Relaxed surfaces of Co4GeAs3 (Pm)

Miller indices refer to the conventional cell with roughly a = 5.2 Å, b = 3.4 Å, c = 5.8 Å, beta = 90.2°. A slab's termination, or an adsorbate's site, needn't be the most stable one. Unless it was free, the lattice is the bulk crystal's, which may come from another functional.

A (011) slab (9 As, 12 Co and 3 Ge atoms, net moment 1.9 μB), relaxed in r2SCAN with the first 12 atoms held:
24
Lattice="5.2145 0 0 -0.0136 6.7492 0 0 0 21.9272" pbc="T T F"
As 3.571 0.355 5.725
Ge 4.205 3.713 5.804
Co 5.174 1.717 6.715
Co 2.599 5.132 6.774
Co 2.619 2.298 6.917
Co 5.119 5.723 6.88
As 1.577 0.341 7.624
As 0.954 3.717 7.615
Ge 4.175 2.068 8.716
As 3.647 5.444 8.717
Co 0.016 0.114 9.556
Co 2.593 3.524 9.577
Co 2.595 0.578 9.764
Co 5.203 3.974 9.806
As 1.024 2.027 10.607
As 1.516 5.437 10.639
Ge 4.222 0.358 11.755
As 3.601 3.728 11.774
Co 2.538 1.763 12.492
Co 0.049 5.109 12.508
Co 0.045 2.359 12.644
Co 2.546 5.698 12.631
As 0.949 0.351 13.614
As 1.624 3.734 13.658

A (011) slab with H added as an adsorbate (18 As, 24 Co, 6 Ge and 1 H atoms, net moment 3 μB), relaxed in r2SCAN with the first 24 atoms held:
49
Lattice="5.2009 6.7492 0 -5.2281 6.7492 0 0 0 21.9272" pbc="T T F"
As 1.638 3.736 5.716
As 1.625 10.485 5.716
As -4.277 7.1 5.76
As 0.937 7.1 5.76
Co 0.044 2.361 6.707
Co -2.65 5.702 6.727
Co 2.565 5.702 6.727
Co 0.03 9.11 6.707
Co 0.06 5.116 6.861
Co -2.682 8.521 6.873
Co 2.533 8.521 6.873
Co 0.046 11.865 6.861
As -1.596 3.733 7.621
Ge -1.003 7.112 7.643
Ge 4.212 7.112 7.643
As -1.609 10.482 7.621
As 0.998 2.037 8.735
As -3.658 5.443 8.716
As 1.556 5.443 8.716
As 0.985 8.786 8.735
Co -0.001 4.016 9.56
Co -2.638 7.368 9.573
Co 2.577 7.368 9.573
Co -0.014 10.765 9.56
Co 0.031 0.145 9.815
Co -2.625 3.546 9.795
Co 2.586 3.552 9.782
Co 0.013 6.905 9.815
As -1.531 5.456 10.629
As 3.671 5.454 10.626
Ge -1.092 8.825 10.649
Ge -1.028 2.077 10.65
As 0.973 3.757 11.743
As -3.644 7.102 11.722
As 1.566 7.121 11.778
As 0.952 10.461 11.78
Co -0.092 5.736 12.467
Co -2.678 9.037 12.529
Co 2.649 9.067 12.472
Co -0.093 12.472 12.48
Co -2.613 5.155 12.591
Co 2.618 5.182 12.604
Co 0.012 1.773 12.736
Co -0.085 8.468 12.661
Ge -1.056 10.432 13.533
H 1.406 2.054 13.643
Ge -0.97 3.787 13.576
As -1.625 7.067 13.681
As 3.602 7.115 13.651

A (011) slab with H added as an adsorbate (18 As, 24 Co, 6 Ge and 1 H atoms, net moment 3.3 μB), relaxed in r2SCAN with the first 24 atoms held:
49
Lattice="5.2009 6.7492 0 -5.2281 6.7492 0 0 0 21.9272" pbc="T T F"
As 1.638 3.736 5.716
As 1.625 10.485 5.716
As -4.277 7.1 5.76
As 0.937 7.1 5.76
Co 0.044 2.361 6.707
Co -2.65 5.702 6.727
Co 2.565 5.702 6.727
Co 0.03 9.11 6.707
Co 0.06 5.116 6.861
Co -2.682 8.521 6.873
Co 2.533 8.521 6.873
Co 0.046 11.865 6.861
As -1.596 3.733 7.621
Ge -1.003 7.112 7.643
Ge 4.212 7.112 7.643
As -1.609 10.482 7.621
As 0.998 2.037 8.735
As -3.658 5.443 8.716
As 1.556 5.443 8.716
As 0.985 8.786 8.735
Co -0.001 4.016 9.56
Co -2.638 7.368 9.573
Co 2.577 7.368 9.573
Co -0.014 10.765 9.56
Co 0.031 0.155 9.795
Co -2.627 3.548 9.775
Co 2.584 3.551 9.777
Co 0.011 6.888 9.806
Ge -1.043 2.08 10.617
As -1.541 5.448 10.619
As 3.675 5.455 10.606
Ge -1.079 8.818 10.62
As -3.619 7.117 11.748
As 0.964 3.711 11.791
As 1.564 7.107 11.756
As 0.942 10.481 11.814
Co 2.614 9.055 12.437
Co -0.11 12.497 12.411
Co -0.087 5.721 12.461
Co -2.6 9.066 12.544
Co -0.036 1.714 12.631
Co -2.596 5.14 12.595
Co 2.596 5.163 12.596
Co -0.06 8.481 12.62
Ge -0.995 3.698 13.569
As -1.624 7.1 13.628
As 3.615 7.067 13.624
Ge -1.011 10.517 13.578
H -0.585 10.55 15.056

A (011) slab with H added as an adsorbate (18 As, 24 Co, 6 Ge and 1 H atoms, net moment 3.3 μB), relaxed in r2SCAN with the first 24 atoms held:
49
Lattice="5.2009 6.7492 0 -5.2281 6.7492 0 0 0 21.9272" pbc="T T F"
As -1.657 7.105 5.725
As 3.557 7.105 5.725
Ge -1.009 3.713 5.804
Ge -1.023 10.463 5.804
Co -0.041 1.717 6.715
Co -0.055 8.466 6.715
Co -2.615 5.132 6.774
Co 2.599 5.132 6.774
Co -0.095 5.723 6.88
Co -2.609 9.047 6.917
Co 2.605 9.047 6.917
Co -0.109 12.472 6.88
As 0.954 3.717 7.615
As -3.651 7.09 7.624
As 1.563 7.09 7.624
As 0.941 10.466 7.615
Ge -1.039 2.068 8.716
As -1.567 5.444 8.717
As 3.647 5.444 8.717
Ge -1.053 8.817 8.716
Co 0.016 0.114 9.556
Co -2.622 3.524 9.577
Co 2.593 3.524 9.577
Co 0.002 6.863 9.556
Co -0.009 3.966 9.802
Co -2.63 7.323 9.775
Co 2.576 7.329 9.772
Co -0.027 10.725 9.803
As 1.034 2.027 10.617
As -3.7 5.432 10.642
As 1.517 5.433 10.64
As 0.987 8.774 10.633
Ge -1.021 7.075 11.716
As -1.622 10.499 11.73
As -1.606 3.711 11.776
Ge 4.208 7.123 11.763
Co 0.05 5.105 12.483
Co -2.621 8.548 12.511
Co 2.485 8.508 12.486
Co 0.032 11.871 12.507
Co 0.08 2.368 12.64
Co -2.671 5.671 12.637
Co 2.557 5.689 12.62
Co -0.032 9.059 12.721
As 0.946 7.042 13.619
As -4.241 7.141 13.602
H -1.466 8.664 13.593
As 1.63 3.757 13.675
As 1.577 10.464 13.651

A (011) slab with S added as an adsorbate (18 As, 24 Co, 6 Ge and 1 S atoms, net moment 3.1 μB), relaxed in r2SCAN with the first 24 atoms held:
49
Lattice="5.2009 6.7492 0 -5.2281 6.7492 0 0 0 21.9272" pbc="T T F"
As 1.638 3.736 5.716
As 1.625 10.485 5.716
As -4.277 7.1 5.76
As 0.937 7.1 5.76
Co 0.044 2.361 6.707
Co -2.65 5.702 6.727
Co 2.565 5.702 6.727
Co 0.03 9.11 6.707
Co 0.06 5.116 6.861
Co -2.682 8.521 6.873
Co 2.533 8.521 6.873
Co 0.046 11.865 6.861
As -1.596 3.733 7.621
Ge -1.003 7.112 7.643
Ge 4.212 7.112 7.643
As -1.609 10.482 7.621
As 0.998 2.037 8.735
As -3.658 5.443 8.716
As 1.556 5.443 8.716
As 0.985 8.786 8.735
Co -0.001 4.016 9.56
Co -2.638 7.368 9.573
Co 2.577 7.368 9.573
Co -0.014 10.765 9.56
Co -2.63 3.549 9.748
Co 2.594 3.567 9.788
Co 0.002 6.885 9.829
Co 0.047 0.17 9.881
Ge -1.058 2.108 10.61
As 3.684 5.462 10.635
Ge -1.1 8.815 10.644
As -1.581 5.447 10.675
As 0.982 10.464 11.661
As 1.004 3.741 11.788
As 1.584 7.086 11.767
As -3.562 7.189 11.752
Co 2.615 9.054 12.439
Co -0.107 5.744 12.51
Co -2.54 9.089 12.526
Co 0 12.545 12.46
Co -0.043 1.76 12.645
Co 2.676 5.15 12.614
Co -0.012 8.502 12.613
Co -2.698 5.145 12.774
Ge -0.984 3.748 13.585
As 3.579 7.1 13.635
Ge -0.888 10.502 13.587
As -1.6 7.217 13.717
S 0.903 11.871 14.373
